Relaxed structures from a DFT study of Al on Au's site paired with one Au vacancy in AuAl (P21/m)

They can include metastable forms and reference structures, such as a clean host or a free molecule. Learned potentials proposed many of the starting structures, and made any amorphous part.

A periodic cell (Al49Au46), relaxed in r2SCAN:
95
Lattice="12.6613 0 0.0009 0.4934 0 -12.6877 6.084 10.2602 6.3443" pbc="T T T"
Al 7.227 0.871 -11.556
Al 13.554 0.903 -11.503
Al 3.938 2.552 -10.575
Al 10.233 2.563 -10.635
Au 5.512 0.824 -9.525
Au 11.832 0.869 -9.494
Au 7.869 2.575 -9.495
Au 14.229 2.574 -9.506
Au 5.538 4.311 -9.542
Au 11.82 4.293 -9.523
Al 3.135 0.826 -8.369
Al 9.464 0.865 -8.372
Al 3.175 4.302 -8.391
Al 9.434 4.315 -8.39
Al 6.13 2.574 -7.485
Al 12.47 2.569 -7.469
Al 6.119 6.036 -7.47
Al 12.46 5.971 -7.474
Au 2.229 2.592 -6.511
Au 8.551 2.564 -6.465
Au 8.544 6.018 -6.459
Au 14.869 6.011 -6.459
Au 14.84 9.423 -6.455
Au 8.512 9.513 -6.486
Au 10.908 7.71 -6.287
Au 4.613 0.868 -6.234
Au 10.963 0.851 -6.206
Au 4.622 4.278 -6.227
Au 10.941 4.281 -6.23
Au 17.296 7.782 -6.228
Al 7.031 0.858 -5.226
Al 13.382 4.242 -5.196
Al 7.043 4.296 -5.234
Al 7.047 7.741 -5.196
Al 13.313 7.723 -5.237
Al 0.762 0.907 -5.14
Al 3.619 2.52 -4.298
Al 10.036 2.553 -4.305
Al 10.026 5.984 -4.304
Al 16.366 6.031 -4.338
Al 9.986 9.411 -4.311
Al 16.328 9.406 -4.262
Au 11.65 0.799 -3.193
Au 5.307 0.867 -3.224
Au 7.666 2.583 -3.179
Au 11.649 4.247 -3.203
Au 5.266 4.261 -3.249
Au 13.957 6.027 -3.204
Au 5.272 7.698 -3.166
Au 11.583 7.712 -3.199
Au 7.647 5.966 -3.145
Au 7.626 9.392 -3.105
Au 13.971 9.4 -3.143
Au 14.024 2.416 -2.959
Al 2.842 0.464 -2.26
Al 2.921 4.362 -2.173
Al 9.278 4.259 -2.055
Al 9.246 0.864 -2.05
Al 9.218 7.691 -2.032
Al 15.554 7.678 -2.024
Al 5.897 2.566 -1.188
Al 12.242 5.931 -1.159
Al 12.113 2.534 -1.111
Al 5.833 5.919 -1.13
Al 5.895 9.405 -1.09
Al 12.206 9.386 -1.114
Al 2.114 2.446 -0.358
Au 8.284 2.55 -0.126
Au 8.267 5.932 -0.142
Au 14.623 5.877 -0.104
Au 14.626 9.398 -0.107
Au 8.269 9.388 0.005
Au 10.669 0.786 0.142
Au 4.292 0.936 0.054
Au 4.266 4.131 0.09
Au 10.712 7.619 0.1
Au 17.016 7.684 0.125
Au 10.672 4.297 0.158
Al 6.744 4.253 1.128
Al 13.133 7.653 1.126
Al 13.096 4.175 1.152
Al 6.783 7.652 1.157
Al 16.11 5.988 2.036
Al 9.84 9.337 2.002
Al 9.708 6.016 2.07
Al 16.104 9.412 2.054
Au 13.744 5.978 3.189
Au 7.391 6.129 3.225
Au 11.396 7.644 3.167
Au 5.048 7.758 3.155
Au 13.737 9.408 3.19
Al 8.885 7.926 4.233
Al 15.322 7.703 4.302
Al 5.715 9.429 5.107
Al 11.945 9.448 5.197

A periodic cell (Al49Au46), relaxed in r2SCAN:
95
Lattice="12.6613 0 0.0009 0.4934 0 -12.6877 6.084 10.2602 6.3443" pbc="T T T"
Al 13.589 0.868 -11.56
Al 7.305 0.873 -11.521
Al 3.863 2.585 -10.654
Al 10.246 2.574 -10.65
Au 11.834 0.861 -9.565
Au 5.505 0.871 -9.529
Au 7.882 2.595 -9.485
Au 14.2 2.561 -9.479
Au 5.498 4.273 -9.543
Au 11.834 4.302 -9.526
Al 9.451 0.848 -8.411
Al 3.14 0.865 -8.378
Al 3.132 4.275 -8.393
Al 9.466 4.286 -8.353
Al 6.138 2.558 -7.481
Al 12.455 2.572 -7.487
Al 6.119 5.993 -7.473
Al 12.44 5.978 -7.502
Au 14.877 6.016 -6.511
Au 14.862 9.406 -6.457
Au 2.182 2.546 -6.393
Au 8.562 2.541 -6.431
Au 8.553 5.991 -6.417
Au 8.54 9.415 -6.447
Au 10.956 0.822 -6.265
Au 10.934 7.701 -6.273
Au 4.597 0.877 -6.21
Au 4.604 4.249 -6.229
Au 10.942 4.252 -6.206
Au 17.277 7.68 -6.191
Al 13.305 0.728 -5.326
Al 13.377 4.32 -5.251
Al 7.024 0.858 -5.208
Al 7.033 4.261 -5.233
Al 7.034 7.693 -5.187
Al 13.343 7.684 -5.223
Al 10.101 2.268 -4.254
Al 3.675 2.589 -4.259
Al 10.115 5.886 -4.275
Al 16.279 5.958 -4.312
Al 10.024 9.391 -4.292
Al 16.334 9.389 -4.286
Au 5.313 0.849 -3.222
Au 7.646 2.609 -3.159
Au 11.706 3.959 -3.248
Au 5.286 4.321 -3.203
Au 7.711 5.898 -3.157
Au 5.262 7.634 -3.2
Au 11.621 7.673 -3.201
Au 7.646 9.395 -3.168
Al 13.768 2.332 -3.107
Au 13.946 5.901 -3.132
Au 13.96 9.378 -3.141
Al 9.219 0.843 -2.064
Al 2.929 4.227 -2.071
Al 9.253 7.656 -2.09
Al 3.065 0.859 -1.984
Al 9.361 4.208 -2.047
Al 15.532 7.666 -2.023
Al 12.222 5.957 -1.151
Al 5.872 9.349 -1.205
Al 5.904 2.557 -1.148
Al 5.885 5.985 -1.131
Al 12.213 9.421 -1.122
Al 12.06 2.652 -1.004
Au 1.903 2.562 -0.251
Au 8.313 9.34 -0.175
Au 8.317 2.565 -0.129
Au 8.28 5.998 -0.123
Au 14.638 5.965 -0.091
Au 14.632 9.407 -0.064
Au 10.695 0.801 0.036
Au 4.365 4.246 0.116
Au 10.714 7.678 0.105
Au 17.025 7.701 0.123
Au 4.38 0.895 0.207
Au 10.668 4.395 0.216
Al 6.784 4.27 1.126
Al 13.105 7.682 1.135
Al 13.129 4.275 1.181
Al 6.797 7.723 1.168
Al 9.718 9.436 2.018
Al 9.695 6.029 2.105
Al 16.148 6.041 2.059
Al 16.195 9.659 2.111
Au 5.063 7.882 3.111
Au 7.345 6 3.218
Au 13.746 6.053 3.197
Au 11.291 7.731 3.168
Au 13.702 9.355 3.19
Au 7.329 9.758 3.21
Al 8.862 7.793 4.274
Al 15.396 7.756 4.282
Al 5.623 9.395 5.184
Al 11.959 9.446 5.226

A periodic cell (Al49Au46), relaxed in r2SCAN:
95
Lattice="12.6613 0 0.0009 0.4934 0 -12.6877 6.084 10.2602 6.3443" pbc="T T T"
Al 7.277 0.853 -11.536
Al 13.529 0.967 -11.499
Al 3.886 2.54 -10.611
Al 10.225 2.571 -10.626
Au 5.513 0.859 -9.523
Au 11.819 0.857 -9.491
Au 7.874 2.591 -9.479
Au 14.219 2.579 -9.504
Au 5.516 4.263 -9.549
Au 11.829 4.303 -9.547
Al 3.138 0.83 -8.363
Al 9.448 0.866 -8.373
Al 3.161 4.308 -8.385
Al 9.458 4.312 -8.391
Al 6.131 2.557 -7.458
Al 12.461 2.588 -7.49
Al 6.129 5.997 -7.496
Al 12.438 6.001 -7.482
Au 2.239 2.599 -6.506
Au 8.549 6.003 -6.473
Au 14.854 9.412 -6.487
Au 8.49 9.595 -6.505
Au 8.562 2.564 -6.426
Au 14.851 5.993 -6.441
Au 10.897 7.761 -6.274
Au 4.607 0.84 -6.217
Au 10.963 0.838 -6.228
Au 4.623 4.27 -6.213
Au 10.943 4.28 -6.23
Au 17.269 7.677 -6.197
Al 13.405 0.894 -5.269
Al 7.054 0.825 -5.231
Al 13.366 4.242 -5.199
Al 7.043 4.295 -5.223
Al 7.067 7.729 -5.203
Al 13.313 7.742 -5.248
Al 10.121 2.518 -4.284
Al 10.002 5.999 -4.317
Al 16.366 5.992 -4.306
Al 9.986 9.423 -4.31
Al 16.317 9.405 -4.284
Al 3.592 2.437 -4.239
Au 5.364 0.874 -3.251
Au 11.731 0.673 -3.201
Au 7.721 2.573 -3.188
Au 5.263 4.208 -3.249
Au 11.632 4.307 -3.2
Au 13.961 6.035 -3.197
Au 5.277 7.707 -3.191
Au 11.575 7.701 -3.208
Au 7.636 5.962 -3.144
Au 7.632 9.403 -3.141
Au 13.965 9.391 -3.142
Au 13.983 2.538 -2.996
Al 1.635 0.006 -2.661
Al 9.287 0.847 -2.071
Al 9.286 4.269 -2.061
Al 2.917 4.357 -2.132
Al 9.217 7.69 -2.033
Al 15.573 7.673 -2.04
Al 5.88 2.495 -1.204
Al 5.816 5.882 -1.153
Al 12.114 2.566 -1.122
Al 12.232 5.976 -1.129
Al 5.896 9.371 -1.116
Al 12.199 9.389 -1.133
Al 2.167 2.168 -0.525
Au 8.267 5.896 -0.152
Au 8.272 2.551 -0.139
Au 14.62 5.899 -0.088
Au 14.634 9.371 -0.134
Au 8.28 9.343 -0.038
Au 10.645 0.846 0.146
Au 4.348 0.891 0.143
Au 4.237 4.081 0.077
Au 10.691 7.674 0.132
Au 17.021 7.657 0.114
Au 10.687 4.298 0.16
Al 13.158 4.118 1.11
Al 6.719 4.226 1.111
Al 6.779 7.6 1.118
Al 13.117 7.668 1.138
Al 16.107 5.966 2.04
Al 16.097 9.374 2.024
Al 9.719 6.022 2.055
Al 9.738 9.471 2.102
Au 5.058 7.733 3.134
Au 11.349 7.72 3.148
Au 13.716 5.995 3.192
Au 7.393 6.094 3.207
Au 13.768 9.392 3.192
Al 15.338 7.673 4.301
Al 8.926 7.862 4.265
Al 18.234 9.374 5.246
Al 11.929 9.489 5.165

A periodic cell (Al49Au46), relaxed in r2SCAN:
95
Lattice="12.6613 0 0.0009 0.4934 0 -12.6877 6.084 10.2602 6.3443" pbc="T T T"
Al 7.172 0.873 -11.484
Al 13.554 0.911 -11.507
Al 10.225 2.558 -10.638
Al 4.06 2.289 -10.436
Au 5.525 4.154 -9.559
Au 11.838 0.868 -9.502
Au 7.846 2.47 -9.494
Au 14.21 2.591 -9.519
Au 11.821 4.272 -9.5
Al 3.105 0.828 -8.368
Al 9.487 0.856 -8.365
Al 3.187 4.252 -8.391
Al 9.443 4.252 -8.381
Al 6.11 2.583 -7.516
Al 12.477 2.564 -7.46
Al 6.126 5.984 -7.467
Al 12.457 6 -7.462
Au 2.227 2.573 -6.464
Au 8.55 2.568 -6.475
Au 14.87 6.006 -6.469
Au 14.84 9.46 -6.461
Au 8.557 5.993 -6.432
Au 8.555 9.515 -6.39
Au 4.646 0.855 -6.337
Au 10.961 0.846 -6.199
Au 4.61 4.29 -6.203
Au 10.954 4.282 -6.222
Au 10.928 7.727 -6.217
Au 17.297 7.758 -6.237
Al 7.04 0.85 -5.263
Al 13.394 0.888 -5.178
Al 7.039 4.277 -5.226
Al 13.383 4.255 -5.185
Al 7.053 7.721 -5.211
Al 13.352 7.754 -5.218
Al 3.675 2.563 -4.302
Al 10.022 2.574 -4.308
Al 10.07 6.025 -4.276
Al 16.334 6.046 -4.336
Al 16.321 9.415 -4.277
Al 10.106 9.676 -4.213
Au 5.303 0.83 -3.293
Au 11.632 0.875 -3.186
Au 7.653 2.569 -3.185
Au 5.298 4.317 -3.24
Au 11.634 4.262 -3.189
Au 13.941 6.033 -3.183
Au 5.255 7.694 -3.176
Au 11.6 7.864 -3.228
Au 7.61 9.367 -3.154
Au 13.934 9.508 -3.154
Au 7.678 6.02 -3.142
Au 14.052 2.567 -2.938
Al 2.992 0.707 -2.143
Al 9.246 0.862 -2.062
Al 9.243 4.27 -2.053
Al 2.982 4.416 -2.129
Al 9.278 7.73 -2.053
Al 15.523 7.713 -2.043
Al 5.893 2.558 -1.207
Al 12.224 5.959 -1.162
Al 12.198 9.369 -1.153
Al 12.147 2.565 -1.092
Al 5.839 5.906 -1.121
Al 5.887 9.406 -1.123
Al 2.128 2.544 -0.241
Au 8.275 2.525 -0.129
Au 14.623 5.881 -0.093
Au 8.264 5.96 -0.122
Au 8.296 9.376 -0.105
Au 14.63 9.384 -0.108
Au 10.672 0.819 0.141
Au 4.318 0.969 0.144
Au 4.288 4.125 0.14
Au 10.656 4.293 0.147
Au 10.71 7.615 0.136
Au 17.005 7.679 0.101
Al 6.768 4.217 1.138
Al 6.75 7.655 1.11
Al 13.131 7.659 1.142
Al 13.061 4.231 1.168
Al 16.123 5.926 2.049
Al 9.798 9.353 1.996
Al 9.722 5.97 2.078
Al 16.116 9.399 2.057
Au 5.019 7.665 3.15
Au 7.391 9.359 3.146
Au 7.37 5.971 3.204
Au 13.743 5.962 3.204
Au 11.358 7.665 3.17
Au 13.737 9.397 3.192
Al 8.969 7.703 4.331
Al 15.318 7.694 4.298
Al 5.684 9.44 5.191
Al 11.931 9.471 5.203

A periodic cell (Al49Au46), relaxed in r2SCAN:
95
Lattice="12.6613 0 0.0009 0.4934 0 -12.6877 6.084 10.2602 6.3443" pbc="T T T"
Al 7.281 0.869 -11.568
Al 13.62 0.864 -11.537
Al 3.867 2.556 -10.671
Al 10.25 2.575 -10.645
Au 5.495 0.859 -9.575
Au 11.842 0.855 -9.536
Au 7.879 2.56 -9.503
Au 14.198 2.584 -9.492
Au 5.492 4.285 -9.528
Au 11.839 4.286 -9.54
Al 9.478 0.841 -8.409
Al 3.11 0.881 -8.381
Al 9.465 4.288 -8.41
Al 3.117 4.245 -8.34
Al 6.112 2.565 -7.516
Al 12.484 2.563 -7.463
Al 6.112 5.949 -7.458
Al 12.425 6.04 -7.53
Au 8.524 2.526 -6.515
Au 14.889 6.055 -6.497
Au 8.552 9.427 -6.469
Au 14.857 9.396 -6.461
Au 8.53 5.978 -6.445
Au 2.183 2.561 -6.253
Au 10.923 4.281 -6.254
Au 17.287 7.722 -6.257
Au 10.937 0.841 -6.242
Au 4.607 0.879 -6.229
Au 4.589 4.224 -6.199
Au 10.926 7.677 -6.192
Al 0.669 0.735 -5.281
Al 13.324 4.409 -5.322
Al 7.047 4.217 -5.216
Al 7.027 7.704 -5.22
Al 13.348 7.697 -5.186
Al 6.937 0.879 -5.142
Al 9.939 2.56 -4.349
Al 10.024 5.938 -4.275
Al 16.362 5.919 -4.325
Al 10.004 9.411 -4.309
Al 16.326 9.369 -4.27
Al 3.869 2.295 -4.184
Au 11.672 0.998 -3.219
Al 13.845 2.633 -3.18
Au 5.322 4.16 -3.235
Au 11.636 4.153 -3.221
Au 7.641 5.964 -3.151
Au 5.254 7.642 -3.201
Au 11.617 7.68 -3.187
Au 7.638 9.377 -3.154
Au 7.62 2.46 -3.133
Au 14.006 5.82 -3.142
Au 13.959 9.398 -3.144
Al 3.008 0.857 -2.074
Al 9.238 4.25 -2.051
Al 9.243 7.673 -2.053
Al 15.521 7.655 -2.054
Al 9.295 0.866 -2.028
Al 3.061 4.236 -2.02
Al 5.883 2.614 -1.152
Al 12.222 5.975 -1.158
Al 5.878 9.375 -1.171
Al 5.872 5.954 -1.13
Al 12.209 9.418 -1.133
Al 12.099 2.563 -1.026
Au 1.923 2.556 -0.265
Au 8.312 2.581 -0.127
Au 8.284 5.988 -0.098
Au 14.625 5.996 -0.112
Au 8.323 9.362 -0.126
Au 14.609 9.44 -0.09
Au 4.406 0.885 0.032
Au 10.678 4.346 0.148
Au 10.711 7.683 0.113
Au 17.02 7.702 0.111
Au 10.682 0.791 0.176
Au 4.357 4.281 0.204
Al 13.12 4.273 1.127
Al 6.771 7.698 1.144
Al 6.79 4.274 1.167
Al 13.122 7.73 1.16
Al 16.055 5.997 2.07
Al 9.786 6.056 2.084
Al 16.131 9.454 2.063
Al 9.83 9.634 2.063
Au 11.347 7.88 3.121
Au 7.403 6.033 3.212
Au 13.699 6 3.196
Au 5.015 7.685 3.161
Au 7.373 9.46 3.197
Au 13.704 9.542 3.193
Al 15.289 7.748 4.261
Al 9.005 7.762 4.298
Al 5.644 9.438 5.187
Al 11.948 9.398 5.187

A periodic cell (Al49Au46), relaxed in r2SCAN:
95
Lattice="12.6613 0 0.0009 0.4934 0 -12.6877 6.084 10.2602 6.3443" pbc="T T T"
Al 7.231 0.876 -11.544
Al 13.446 0.861 -11.386
Al 10.32 2.327 -10.568
Al 3.938 2.568 -10.534
Au 5.517 0.817 -9.517
Au 14.209 2.499 -9.496
Au 7.841 2.593 -9.503
Au 11.839 4.112 -9.546
Au 5.5 4.334 -9.52
Al 3.15 0.833 -8.37
Al 9.45 0.862 -8.393
Al 9.514 4.234 -8.388
Al 3.121 4.29 -8.375
Al 6.135 2.567 -7.488
Al 12.449 2.582 -7.499
Al 6.134 6.021 -7.455
Al 12.454 5.971 -7.474
Au 2.216 2.568 -6.481
Au 8.56 2.573 -6.476
Au 8.549 6.008 -6.456
Au 8.519 9.581 -6.455
Au 14.878 6.002 -6.438
Au 14.857 9.434 -6.413
Au 10.98 0.846 -6.339
Au 4.623 0.866 -6.226
Au 4.62 4.27 -6.238
Au 10.949 4.309 -6.186
Au 10.922 7.719 -6.23
Au 17.299 7.778 -6.234
Al 7.056 0.853 -5.235
Al 13.376 0.887 -5.217
Al 13.384 4.24 -5.178
Al 7.045 4.287 -5.237
Al 13.335 7.718 -5.231
Al 7.073 7.771 -5.214
Al 3.665 2.574 -4.305
Al 10.019 2.558 -4.321
Al 9.995 5.981 -4.272
Al 16.41 6.075 -4.338
Al 9.989 9.413 -4.302
Al 16.405 9.652 -4.205
Au 5.303 0.836 -3.254
Au 11.635 0.876 -3.238
Au 7.654 2.57 -3.177
Au 5.298 4.304 -3.249
Au 11.63 4.258 -3.189
Au 13.99 6.049 -3.197
Au 11.576 7.694 -3.19
Au 5.272 7.859 -3.236
Au 13.946 9.373 -3.154
Au 7.626 5.998 -3.136
Au 7.619 9.455 -3.133
Au 14.048 2.562 -2.944
Al 2.993 0.704 -2.171
Al 9.244 0.864 -2.05
Al 2.982 4.41 -2.147
Al 15.607 7.724 -2.051
Al 9.234 4.26 -2.032
Al 9.215 7.693 -2.038
Al 5.916 2.563 -1.188
Al 12.237 5.927 -1.158
Al 5.86 9.375 -1.161
Al 12.124 2.562 -1.11
Al 5.831 5.935 -1.132
Al 12.219 9.386 -1.112
Al 2.084 2.491 -0.273
Au 8.298 2.558 -0.077
Au 14.618 5.873 -0.114
Au 8.272 5.958 -0.094
Au 8.288 9.382 -0.115
Au 14.639 9.385 -0.108
Au 4.303 0.977 0.119
Au 4.288 4.133 0.113
Au 10.719 7.631 0.1
Au 16.998 7.659 0.142
Au 10.678 0.826 0.157
Au 10.665 4.287 0.154
Al 6.742 4.254 1.13
Al 13.138 7.649 1.13
Al 6.75 7.662 1.116
Al 13.091 4.169 1.17
Al 9.804 9.343 1.988
Al 16.112 9.416 2.047
Al 9.792 5.934 2.079
Al 16.044 5.97 2.051
Au 7.391 9.358 3.128
Au 7.42 5.955 3.192
Au 13.694 5.982 3.209
Au 5.012 7.662 3.153
Au 11.363 7.67 3.159
Au 13.736 9.401 3.203
Al 8.982 7.7 4.302
Al 15.302 7.705 4.321
Al 5.659 9.459 5.16
Al 11.941 9.464 5.219

A periodic cell (Al49Au46), relaxed in r2SCAN:
95
Lattice="12.6613 0 0.0009 0.4934 0 -12.6877 6.084 10.2602 6.3443" pbc="T T T"
Al 7.234 0.882 -11.556
Al 13.57 0.934 -11.501
Al 10.255 2.549 -10.639
Al 3.897 2.521 -10.529
Au 5.545 0.845 -9.511
Au 11.86 0.788 -9.505
Au 14.218 2.432 -9.469
Au 7.887 2.581 -9.498
Au 5.492 4.278 -9.529
Au 11.855 4.253 -9.514
Al 3.03 0.595 -8.445
Al 9.473 0.853 -8.379
Al 3.102 4.255 -8.38
Al 9.501 4.263 -8.389
Al 12.456 2.527 -7.468
Al 6.13 2.572 -7.487
Al 6.137 5.995 -7.463
Al 12.464 5.975 -7.458
Au 2.223 2.531 -6.487
Au 8.556 2.55 -6.477
Au 8.56 5.967 -6.481
Au 14.835 9.428 -6.466
Au 14.874 5.996 -6.437
Au 4.604 0.849 -6.286
Au 8.511 9.5 -6.329
Au 10.959 0.805 -6.212
Au 4.611 4.265 -6.243
Au 10.961 4.272 -6.206
Au 10.921 7.696 -6.228
Au 17.303 7.754 -6.235
Al 7.026 0.853 -5.237
Al 13.377 0.885 -5.169
Al 13.392 4.212 -5.184
Al 7.054 4.282 -5.231
Al 7.082 7.704 -5.175
Al 13.329 7.721 -5.23
Al 3.674 2.558 -4.317
Al 10.014 2.565 -4.305
Al 9.981 6.011 -4.275
Al 16.413 6.06 -4.343
Al 10.016 9.415 -4.28
Al 16.319 9.412 -4.288
Au 5.331 4.31 -3.258
Au 5.293 0.839 -3.25
Au 11.63 0.881 -3.181
Au 7.649 2.572 -3.172
Au 11.61 4.281 -3.196
Au 13.988 6.012 -3.209
Au 11.617 7.685 -3.184
Au 5.322 7.811 -3.192
Au 13.976 9.399 -3.153
Au 7.648 6.139 -3.112
Au 14.054 2.579 -2.948
Al 3.023 4.431 -2.166
Al 2.974 0.696 -2.134
Al 9.203 4.314 -2.061
Al 9.121 7.952 -2.121
Al 9.24 0.872 -2.049
Al 15.574 7.689 -2.038
Al 5.891 2.574 -1.185
Al 12.234 5.935 -1.163
Al 5.954 9.404 -1.198
Al 12.133 2.567 -1.103
Al 5.83 5.968 -1.143
Al 12.231 9.386 -1.126
Al 2.119 2.603 -0.313
Au 8.282 2.566 -0.123
Au 14.611 5.876 -0.112
Au 8.265 5.98 -0.124
Au 8.27 9.387 -0.116
Au 14.626 9.388 -0.099
Au 10.695 7.647 0.039
Au 10.666 0.823 0.143
Au 4.28 0.981 0.118
Au 4.296 4.167 0.125
Au 10.657 4.304 0.128
Au 17.011 7.714 0.12
Al 6.75 4.268 1.128
Al 6.749 7.665 1.126
Al 13.115 7.652 1.125
Al 13.077 4.192 1.181
Al 9.76 5.986 2.042
Al 16.069 5.97 2.046
Al 9.805 9.349 1.994
Al 16.11 9.408 2.075
Au 7.396 5.969 3.188
Au 13.714 5.985 3.206
Au 5.01 7.663 3.161
Au 11.361 7.671 3.156
Au 7.384 9.357 3.166
Au 13.733 9.405 3.201
Al 8.982 7.697 4.31
Al 15.306 7.69 4.312
Al 5.674 9.443 5.2
Al 11.912 9.463 5.216

A periodic cell (Al49Au46), relaxed in r2SCAN:
95
Lattice="12.6613 0 0.0009 0.4934 0 -12.6877 6.084 10.2602 6.3443" pbc="T T T"
Al 7.243 0.884 -11.555
Al 13.53 0.919 -11.539
Al 10.246 2.523 -10.694
Al 3.926 2.566 -10.536
Au 11.826 0.874 -9.584
Au 5.512 0.818 -9.53
Au 7.875 2.564 -9.496
Au 14.221 2.559 -9.484
Au 5.518 4.306 -9.53
Au 11.833 4.25 -9.486
Al 3.14 0.832 -8.36
Al 9.486 0.854 -8.399
Al 3.138 4.295 -8.376
Al 9.467 4.268 -8.389
Al 6.12 2.564 -7.494
Al 6.113 6.029 -7.453
Al 12.477 5.99 -7.468
Al 12.472 2.552 -7.445
Au 2.22 2.569 -6.451
Au 8.553 2.555 -6.491
Au 14.887 6.006 -6.457
Au 8.559 9.462 -6.45
Au 14.888 9.517 -6.481
Au 8.537 6.015 -6.445
Au 17.295 7.88 -6.27
Au 10.954 0.837 -6.213
Au 4.615 0.858 -6.219
Au 4.616 4.277 -6.235
Au 10.951 4.293 -6.221
Au 10.943 7.684 -6.223
Al 7.038 0.852 -5.241
Al 13.378 4.244 -5.166
Al 7.049 4.272 -5.243
Al 7.021 7.741 -5.207
Al 13.364 7.752 -5.241
Al 13.377 0.889 -5.142
Al 16.388 6.067 -4.364
Al 16.366 9.463 -4.353
Al 3.653 2.569 -4.283
Al 10.011 2.562 -4.321
Al 10.034 5.966 -4.274
Al 9.983 9.418 -4.3
Au 5.306 4.301 -3.266
Au 5.282 0.832 -3.244
Au 7.649 2.535 -3.19
Au 11.627 4.24 -3.169
Au 13.958 6.036 -3.2
Au 5.274 7.718 -3.165
Au 11.591 7.728 -3.203
Au 13.986 9.405 -3.161
Au 11.601 0.884 -3.114
Au 7.657 5.985 -3.144
Au 7.629 9.401 -3.139
Au 14.031 2.582 -2.908
Al 3.001 4.445 -2.171
Al 2.967 0.72 -2.13
Al 9.231 4.231 -2.056
Al 15.563 7.699 -2.051
Al 9.282 0.867 -1.975
Al 9.23 7.692 -2.042
Al 5.892 2.566 -1.198
Al 12.208 5.911 -1.156
Al 5.861 5.92 -1.125
Al 5.89 9.411 -1.117
Al 12.213 9.386 -1.121
Al 12.097 2.352 -1.003
Al 2.114 2.65 -0.291
Au 8.315 2.488 -0.158
Au 14.6 5.843 -0.114
Au 8.292 5.948 -0.115
Au 8.292 9.382 -0.095
Au 14.632 9.392 -0.115
Au 4.269 0.995 0.127
Au 4.309 4.167 0.119
Au 10.664 4.164 0.107
Au 10.716 7.628 0.106
Au 17.007 7.678 0.11
Al 6.771 4.225 1.125
Al 6.758 7.657 1.127
Al 13.14 7.652 1.126
Al 13.036 4.191 1.178
Al 16.07 5.977 2.041
Al 9.776 9.353 2.013
Al 9.77 5.951 2.052
Al 16.108 9.414 2.059
Au 7.397 5.983 3.195
Au 13.718 6.002 3.203
Au 5.007 7.663 3.156
Au 11.357 7.686 3.153
Au 7.369 9.364 3.176
Au 13.734 9.433 3.191
Al 8.987 7.691 4.304
Al 15.302 7.733 4.308
Al 11.919 9.475 5.223
Al 18.295 9.601 5.246

A periodic cell (Al49Au46), relaxed in r2SCAN:
95
Lattice="12.6613 0 0.0009 0.4934 0 -12.6877 6.084 10.2602 6.3443" pbc="T T T"
Al 13.613 0.859 -11.557
Al 7.295 0.875 -11.533
Al 10.242 2.567 -10.651
Al 3.863 2.56 -10.635
Au 11.847 0.867 -9.553
Au 5.485 0.858 -9.523
Au 7.881 2.555 -9.487
Au 14.2 2.565 -9.492
Au 5.505 4.265 -9.539
Au 11.839 4.268 -9.537
Al 9.489 0.848 -8.403
Al 3.123 4.236 -8.36
Al 9.475 4.292 -8.404
Al 3.079 0.839 -8.293
Al 12.479 2.538 -7.454
Al 6.092 2.553 -7.493
Al 6.122 5.964 -7.473
Al 12.443 6.023 -7.518
Au 8.523 2.59 -6.517
Au 14.894 6.049 -6.518
Au 8.55 9.415 -6.451
Au 14.867 9.402 -6.459
Au 8.537 5.979 -6.425
Au 2.159 2.425 -6.282
Au 17.295 7.725 -6.255
Au 4.566 0.828 -6.194
Au 10.897 0.856 -6.235
Au 4.569 4.237 -6.213
Au 10.948 4.287 -6.246
Au 10.939 7.698 -6.21
Al 0.718 0.508 -5.417
Al 13.371 4.368 -5.319
Al 7.034 0.879 -5.223
Al 7.01 4.25 -5.215
Al 7.028 7.712 -5.213
Al 13.359 7.694 -5.185
Al 9.952 2.569 -4.348
Al 10.062 5.958 -4.265
Al 16.311 5.965 -4.335
Al 9.984 9.409 -4.263
Al 16.335 9.385 -4.277
Al 3.762 2.538 -4.239
Au 11.667 0.955 -3.271
Au 5.32 0.776 -3.196
Al 13.844 2.483 -3.249
Au 11.676 4.133 -3.24
Au 5.311 4.321 -3.191
Au 7.682 5.983 -3.161
Au 5.26 7.641 -3.21
Au 11.608 7.705 -3.178
Au 7.654 2.556 -3.131
Au 13.971 5.891 -3.144
Au 7.647 9.394 -3.068
Au 13.965 9.408 -3.132
Al 9.287 0.857 -2.058
Al 15.532 7.662 -2.058
Al 3.01 0.831 -2.019
Al 2.972 4.249 -2.04
Al 9.27 4.282 -2.043
Al 9.217 7.728 -1.985
Al 12.198 5.975 -1.16
Al 5.859 9.352 -1.182
Al 5.897 2.557 -1.141
Al 12.117 2.573 -1.055
Al 5.903 5.98 -1.113
Al 12.178 9.416 -1.116
Au 1.926 2.563 -0.253
Au 8.32 2.578 -0.136
Au 14.611 5.957 -0.122
Au 8.277 6.111 -0.073
Au 14.608 9.4 -0.111
Au 10.689 0.798 0.134
Au 4.379 4.247 0.149
Au 10.669 7.723 0.142
Au 16.98 7.659 0.112
Au 4.373 0.889 0.181
Au 10.665 4.345 0.152
Al 6.81 4.283 1.139
Al 13.106 4.264 1.139
Al 13.109 7.684 1.143
Al 6.798 7.865 1.072
Al 9.719 9.413 1.922
Al 16.087 5.964 2.046
Al 16.128 9.421 2.042
Al 9.761 6.032 2.082
Au 5.056 7.684 3.118
Au 7.434 9.493 3.102
Au 7.388 5.987 3.195
Au 13.726 5.992 3.192
Au 11.342 7.764 3.164
Au 13.766 9.409 3.193
Al 8.955 7.727 4.308
Al 15.353 7.708 4.26
Al 5.659 9.431 5.141
Al 11.967 9.425 5.244
